Relaxed structures from a DFT study of a Si dangling bond (backed by three C) near the interface of SiO2 on 4H-SiC(1-100)

They can include metastable forms and reference structures, such as a clean host or a free molecule. Learned potentials proposed many of the starting structures, and made any amorphous part.

A periodic cell (C160H7O138Si224, charge -1), relaxed in HSE06:
529
Lattice="12.3112 10.0772 0 -12.3112 10.0772 0 -0.1149 0.7693 25.09" pbc="T T T"
Si -4.682 5.166 0.203
Si 4.538 5.279 0.188
C -4.542 7.071 0.211
C 7.784 7.062 0.208
C -7.699 7.192 0.166
C 4.615 7.193 0.169
H -9.271 10.028 0.189
H 3.043 10.029 0.189
Si -4.657 15.232 0.204
Si -1.599 15.215 0.156
Si 4.528 15.355 0.187
Si 1.485 5.294 0.332
C 1.497 7.183 0.255
Si 1.461 15.368 0.319
C 1.492 17.263 0.256
Si -1.559 5.145 0.374
C -1.564 7.036 0.382
C -1.552 17.135 0.402
Si 3.034 2.787 1.137
C -3.156 4.541 1.147
Si -9.256 7.76 1.139
Si -6.142 7.771 1.065
Si 3.066 7.763 1.143
Si 6.187 7.765 1.057
Si 3.025 12.868 1.131
C -6.232 14.654 1.059
C 6.079 14.654 1.064
Si -0.009 2.648 1.176
Si -3.126 2.695 1.245
C -0.005 4.537 1.192
C 3.04 4.68 1.197
Si 9.236 7.743 1.215
Si -3.092 7.759 1.212
Si -0.025 7.762 1.196
C -9.262 9.63 1.213
C -0.072 9.637 1.211
C 3.048 9.631 1.212
C -6.138 9.653 1.178
C -3.114 9.652 1.201
C 6.175 9.653 1.177
C 9.197 9.655 1.198
Si -6.206 12.772 1.152
Si -3.122 12.797 1.24
Si -0.019 12.755 1.155
Si 6.1 12.768 1.153
C -3.167 14.622 1.168
C -0.023 14.623 1.159
C 3.035 14.758 1.19
Si -0.036 17.832 1.205
C -0.066 19.722 1.213
C 1.537 2.091 2.045
Si -7.713 10.281 2.033
Si 1.502 10.28 2.05
Si 4.599 10.28 2.031
C -7.755 12.179 2.015
C 1.528 12.169 2.034
C 4.553 12.18 2.012
C -1.564 2.082 2.084
Si -10.808 10.273 2.053
Si -4.642 10.272 2.104
Si -1.583 10.272 2.107
Si 7.673 10.266 2.101
Si 10.729 10.261 2.106
C -4.675 12.162 2.081
C -1.563 12.161 2.078
C 7.634 12.164 2.084
Si -6.2 5.217 2.882
Si -3.128 5.213 2.927
Si 6.123 5.216 2.88
C -6.158 7.117 2.863
C 3.059 7.14 2.93
C 6.156 7.117 2.861
Si -3.119 15.288 2.905
Si -0.043 15.278 2.914
C 3.058 17.216 2.929
Si -0.024 5.202 2.96
Si 3.052 5.253 2.958
C -3.1 7.108 2.961
C -0.021 7.102 2.955
Si 3.04 15.328 2.952
C -3.102 17.186 2.969
C -0.018 17.181 2.962
Si -1.566 2.704 3.84
Si 1.519 2.708 3.823
C -4.665 4.595 3.811
C -1.58 4.592 3.825
C 4.59 4.602 3.812
Si -4.644 7.737 3.818
Si -1.56 7.735 3.843
Si 7.671 7.733 3.818
Si -7.706 7.753 3.787
Si 1.518 7.75 3.83
Si 4.613 7.753 3.785
C -10.806 9.636 3.832
C -7.712 9.641 3.814
C 1.504 9.637 3.829
C 4.599 9.642 3.812
Si -7.735 12.789 3.803
Si -4.655 12.792 3.834
Si -1.566 12.788 3.832
Si 1.512 12.793 3.813
Si 4.571 12.789 3.8
Si 7.653 12.784 3.837
C -4.665 14.676 3.82
C -1.58 14.669 3.821
C 1.508 14.679 3.844
C 4.586 14.679 3.81
Si -1.56 17.806 3.839
Si 1.514 17.822 3.83
C 1.516 4.598 3.851
C -4.639 9.624 3.858
C -1.571 9.622 3.862
C 7.671 9.625 3.858
C 10.74 9.622 3.864
Si -0.028 0.184 4.724
C -0.026 2.083 4.715
Si -9.26 10.262 4.702
Si -6.184 10.267 4.712
Si -3.104 10.263 4.736
Si -0.028 10.266 4.724
Si 3.05 10.265 4.699
Si 6.128 10.265 4.71
Si 9.207 10.258 4.737
C -9.263 12.159 4.705
C -6.196 12.159 4.696
C -3.107 12.158 4.72
C -0.027 12.16 4.712
C 3.044 12.16 4.7
C 6.112 12.159 4.695
C 9.203 12.158 4.722
Si -4.652 5.227 5.588
Si -1.573 5.227 5.599
Si 1.508 5.228 5.62
Si 4.592 5.228 5.585
C -7.711 7.125 5.577
C -4.642 7.119 5.595
C -1.563 7.117 5.615
C 1.513 7.122 5.613
C 4.6 7.125 5.576
C 7.667 7.12 5.599
Si -4.652 15.304 5.588
Si -1.572 15.303 5.589
Si 1.504 15.304 5.61
Si 4.587 15.305 5.583
C -1.563 17.194 5.617
C 1.515 17.199 5.616
Si -0.034 2.708 6.483
C -3.106 4.596 6.484
C -0.042 4.598 6.5
C 3.054 4.598 6.498
Si -6.177 7.747 6.473
Si -3.103 7.745 6.49
Si -0.03 7.745 6.503
Si 3.061 7.744 6.482
Si 6.135 7.746 6.474
C -9.263 9.632 6.482
C -6.179 9.633 6.484
C -3.097 9.633 6.506
C -0.03 9.632 6.499
C 3.047 9.632 6.48
C 6.132 9.634 6.484
C 9.214 9.633 6.507
Si -9.267 12.784 6.471
Si -6.186 12.784 6.458
Si -3.101 12.786 6.487
Si -0.035 12.787 6.479
Si 3.041 12.785 6.467
Si 6.123 12.782 6.458
Si 9.21 12.783 6.491
C -6.192 14.671 6.472
C -3.105 14.674 6.483
C -0.043 14.675 6.498
C 3.052 14.675 6.496
C 6.12 14.67 6.466
Si -3.102 17.82 6.49
Si -0.03 17.819 6.502
Si 3.059 17.819 6.483
C -0.029 19.708 6.501
C -7.722 12.156 7.326
C 4.587 12.156 7.324
C -1.56 2.089 7.396
C 1.497 2.08 7.357
Si -10.804 10.262 7.373
Si -7.722 10.261 7.352
Si -4.639 10.266 7.368
Si -1.559 10.269 7.393
Si 1.507 10.264 7.372
Si 4.589 10.261 7.351
Si 7.672 10.264 7.368
Si 10.752 10.266 7.394
C -4.646 12.159 7.351
C -1.56 12.167 7.394
C 1.496 12.158 7.355
C 7.663 12.158 7.351
C -6.167 7.118 8.243
C 6.143 7.118 8.245
Si -6.19 15.303 8.232
Si 6.121 15.303 8.23
Si -3.103 5.229 8.259
Si -0.051 5.227 8.28
Si 3.054 5.224 8.28
C -3.1 7.122 8.268
C -0.038 7.12 8.288
C 3.062 7.119 8.27
Si -3.102 15.306 8.257
Si -0.051 15.304 8.276
Si 3.052 15.301 8.277
C -3.101 17.199 8.269
C -0.038 17.196 8.289
C 3.062 17.195 8.271
Si 1.486 2.698 9.121
C -4.656 4.596 9.092
C 1.488 4.588 9.147
Si -7.689 7.733 9.138
Si -4.636 7.75 9.146
Si 1.513 7.744 9.15
Si 4.622 7.733 9.139
Si 7.675 7.749 9.147
C -7.715 9.617 9.119
C -4.63 9.635 9.141
C 4.596 9.617 9.118
C 7.681 9.635 9.141
Si -7.718 12.783 9.074
Si -4.647 12.787 9.114
Si 1.486 12.775 9.119
Si 4.592 12.783 9.072
Si 7.663 12.786 9.114
C -4.655 14.674 9.093
C 1.488 14.666 9.146
Si 1.513 17.82 9.15
Si -1.56 2.714 9.18
C -1.585 4.606 9.209
C 4.607 4.595 9.167
Si -1.581 7.75 9.18
C -10.81 9.63 9.153
C -1.554 9.639 9.173
C 1.501 9.63 9.152
C 10.757 9.638 9.174
Si -1.559 12.792 9.179
C -1.584 14.683 9.209
C 4.608 14.672 9.163
Si -1.581 17.826 9.181
C -9.259 12.124 9.905
C 3.051 12.124 9.904
C 6.109 12.148 9.949
Si -9.251 10.227 10.002
Si 3.06 10.228 10.001
Si -6.182 10.266 9.985
Si -3.094 10.276 10.039
Si 6.129 10.265 9.984
Si 9.217 10.275 10.039
C -6.202 12.148 9.95
C -3.115 12.158 10.014
C 9.195 12.158 10.014
C -0.015 2.098 10.103
Si -0.023 10.271 10.08
C -0.015 12.175 10.102
Si -0.023 20.347 10.08
Si -4.664 5.235 10.835
Si -4.663 15.313 10.836
Si 1.48 5.235 10.911
C -7.645 7.114 10.925
C -4.631 7.135 10.93
C 1.516 7.126 10.928
C 4.666 7.114 10.926
C 7.68 7.135 10.932
Si 1.48 15.312 10.909
C 1.517 17.203 10.928
Si 4.647 5.221 10.973
Si -1.596 5.257 11.013
C -1.602 7.151 10.988
Si -1.596 15.334 11.012
Si 4.647 15.298 10.97
C -1.602 17.228 10.989
Si -9.277 12.777 11.599
Si 3.034 12.776 11.598
C 3.032 4.588 11.733
Si -6.243 12.755 11.699
Si 6.067 12.754 11.698
C 3.032 14.664 11.731
C -3.194 4.566 11.775
Si 3.11 7.696 11.766
Si -6.136 7.807 11.823
Si -0.032 7.761 11.803
Si 6.176 7.807 11.825
C -9.236 9.569 11.785
C 3.075 9.569 11.784
C -6.173 9.681 11.751
C -3.09 9.698 11.83
C 6.138 9.681 11.751
C 9.222 9.698 11.83
Si -3.102 12.764 11.782
Si 9.208 12.764 11.782
C -6.104 14.627 11.845
C -3.193 14.643 11.776
C 6.206 14.627 11.844
Si -0.032 17.838 11.803
Si 3.11 17.773 11.765
Si -0.014 2.751 11.915
C -0.049 4.648 11.922
Si -3.139 7.822 11.865
C -0.018 9.625 11.88
Si -0.014 12.829 11.915
C -0.048 14.725 11.921
Si -3.139 17.899 11.867
C -0.018 19.702 11.88
C 1.614 2.051 12.643
Si -7.719 10.282 12.637
Si 4.592 10.281 12.637
C 1.614 12.128 12.643
C -7.797 12.171 12.578
C -4.708 12.201 12.624
C 4.514 12.171 12.576
C 7.602 12.201 12.623
C -1.577 2.088 12.704
Si -10.74 10.222 12.681
Si 1.571 10.222 12.681
Si -4.663 10.335 12.658
Si 7.648 10.335 12.658
C -1.577 12.165 12.704
Si -1.549 10.293 12.784
Si 10.762 10.293 12.784
O -3.619 4.943 13.128
O -3.618 15.021 13.129
O 3.278 6.924 13.219
O 3.28 17 13.217
O -0.081 7.098 13.303
O -0.079 17.176 13.303
Si 2.983 5.335 13.435
Si 2.985 15.411 13.433
O -5.926 7.51 13.452
O 6.386 7.512 13.454
O -3.342 7.571 13.496
Si -5.158 14.524 13.504
Si 7.152 14.523 13.503
O -3.342 17.65 13.498
Si 0.077 5.504 13.609
Si 0.079 15.581 13.608
H -1.645 2.478 13.728
H -1.644 12.556 13.728
O 2.121 2.527 13.923
O 2.121 12.604 13.923
O -4.996 12.913 13.862
O 7.313 12.913 13.861
H -7.678 9.833 14.043
H 4.631 9.833 14.043
Si -8.551 12.858 14.109
Si 3.76 12.857 14.108
O 1.56 5.249 14.179
O -10.575 9.72 14.213
O -4.702 9.732 14.173
O 1.737 9.716 14.212
O 7.609 9.734 14.174
O 1.562 15.326 14.178
O 3.995 4.405 14.31
Si -4.654 8.106 14.324
Si 7.657 8.108 14.326
O 3.996 14.481 14.308
O -1.488 9.835 14.36
O 10.823 9.835 14.359
O -5.682 5.119 14.838
O -0.917 5.087 14.81
O -5.681 15.196 14.84
O -0.916 15.164 14.808
O -8.119 12.168 15.476
O 4.194 12.167 15.475
O 2.797 7.743 15.747
Si 1.77 9.004 15.658
O 2.798 17.822 15.739
Si 1.77 19.082 15.658
O -4.653 7.835 15.917
O 7.66 7.84 15.92
Si -1.121 9.419 15.886
Si -1.12 19.497 15.886
O 0.242 8.535 15.952
O 0.243 18.612 15.951
Si -0.963 4.68 16.375
Si -0.963 14.758 16.373
Si -6.198 15.241 16.366
Si 6.112 15.239 16.364
O -1.281 3.097 16.462
O -7.23 6.411 16.454
O 5.083 6.413 16.453
O -1.28 13.173 16.456
O -2.349 8.679 16.6
O -2.347 18.759 16.601
O -10.015 10.099 16.743
O 2.296 10.099 16.741
Si -8.318 7.529 16.827
Si 3.996 7.53 16.831
O -0.796 10.699 16.794
O 11.521 10.701 16.791
Si -8.106 12.918 16.91
Si 4.205 12.918 16.908
O -6.82 13.867 16.946
O 5.493 13.865 16.945
O 2.963 3.853 17.108
O 0.462 4.925 17.142
O -2.171 5.446 17.103
O -7.676 9.025 17.079
O 4.635 9.028 17.081
O 2.965 13.933 17.102
O 0.461 15 17.141
O -2.172 15.523 17.099
O -4.873 5.266 17.227
Si -3.8 8.355 17.234
Si 8.514 8.357 17.238
O -4.872 15.344 17.229
Si -0.607 2.033 17.477
Si -0.604 12.112 17.471
O 0.942 2.423 17.718
Si -8.706 10.149 17.709
Si 3.603 10.15 17.71
O 0.947 12.497 17.702
Si 1.54 3.922 17.849
Si 1.542 13.997 17.844
O -8.113 11.645 17.915
O 4.195 11.646 17.915
Si -3.512 5.527 18.004
O -4.523 9.636 17.968
O 7.796 9.637 17.977
Si -3.51 15.605 18.005
O 3.274 7.113 18.223
O 3.262 17.191 18.215
O -3.638 7.136 18.325
O -3.635 17.214 18.325
O -1.267 2.133 18.936
O -1.256 12.221 18.933
O -3.447 4.362 19.145
O -3.441 14.436 19.14
O -9.102 9.602 19.181
O 3.204 9.603 19.181
O 1.813 4.329 19.384
O 1.816 14.393 19.38
Si -4.293 10.206 19.507
Si 8.021 10.197 19.521
Si -8.963 8.024 19.556
Si 3.346 8.027 19.562
O -2.724 9.792 19.642
O 9.587 9.787 19.665
O -4.427 11.863 19.783
O 7.886 11.862 19.794
O -7.48 7.776 20.134
O 4.814 7.784 20.169
Si -3.764 13.333 20.319
Si 8.55 13.329 20.32
O -0.585 18.26 20.344
O -0.611 8.176 20.368
Si -1.032 2.162 20.541
O 2.082 7.633 20.459
O -5.299 9.317 20.474
O 7.007 9.311 20.477
Si -1.029 12.253 20.537
O 2.104 17.708 20.474
Si -1.639 9.386 20.764
Si -1.632 19.443 20.78
Si 1.207 4.345 20.883
Si 1.215 14.424 20.882
O 0.193 3.096 21.016
O 0.195 13.178 21.022
O 0.422 15.832 21.045
O -2.407 2.808 21.089
O 0.405 5.752 21.057
Si 0.621 7.359 21.078
Si -6.205 8.074 21.075
Si 6.112 8.064 21.09
O -0.781 10.735 21.055
O 11.527 10.729 21.063
O -2.411 12.876 21.084
Si 0.63 17.439 21.075
O -5.383 6.684 21.262
O 6.912 6.665 21.26
O -4.539 14.26 21.43
O 7.781 14.268 21.437
O 2.429 4.152 21.96
O 9.721 8.921 21.979
O -2.627 8.976 21.964
O 2.444 14.225 21.952
Si -4.513 5.652 22.176
Si -4.495 15.728 22.173
O -3.057 16.497 22.285
O -3.075 6.431 22.359
O -6.844 8.357 22.523
O 5.49 8.359 22.544
O 0.641 7.9 22.586
O 0.634 17.988 22.579
Si -2.936 7.891 23.086
O -9.381 8.984 23.147
O 2.94 8.98 23.142
Si -2.854 17.899 23.125
Si 2.742 4.514 23.509
Si 2.751 14.594 23.502
Si -7.843 8.937 23.631
Si 4.479 8.937 23.636
O -4.99 5.469 23.727
Si 1.411 8.796 23.666
O -11.543 10.315 23.705
O 0.76 10.299 23.704
O -4.975 15.543 23.722
Si 1.397 18.876 23.671
O 4.088 5.425 23.768
O -7.336 10.494 23.758
O 4.97 10.499 23.763
O 4.109 15.492 23.766
O 1.456 5.423 23.924
O -4.309 8.233 23.925
O 8.043 8.18 23.921
O -1.82 10.944 23.92
O -4.661 10.972 23.886
O 7.651 10.968 23.883
O 10.497 10.999 23.904
O 1.48 15.519 23.903
H -1.624 5.498 24.053
O -1.663 8.11 24.067
O -1.636 18.356 24.114
Si -0.329 1.041 24.586
O 2.861 3.269 24.581
Si -0.33 11.117 24.587
Si -6.134 11.195 24.577
Si 6.18 11.193 24.577
Si -3.241 11.29 24.63
Si 9.073 11.284 24.625
O 2.86 13.347 24.575
O -0.08 2.66 24.79
O -0.085 12.726 24.78
O -6.352 12.8 24.767
O 5.967 12.801 24.766
O -3.238 12.902 24.839
O 9.061 12.908 24.836
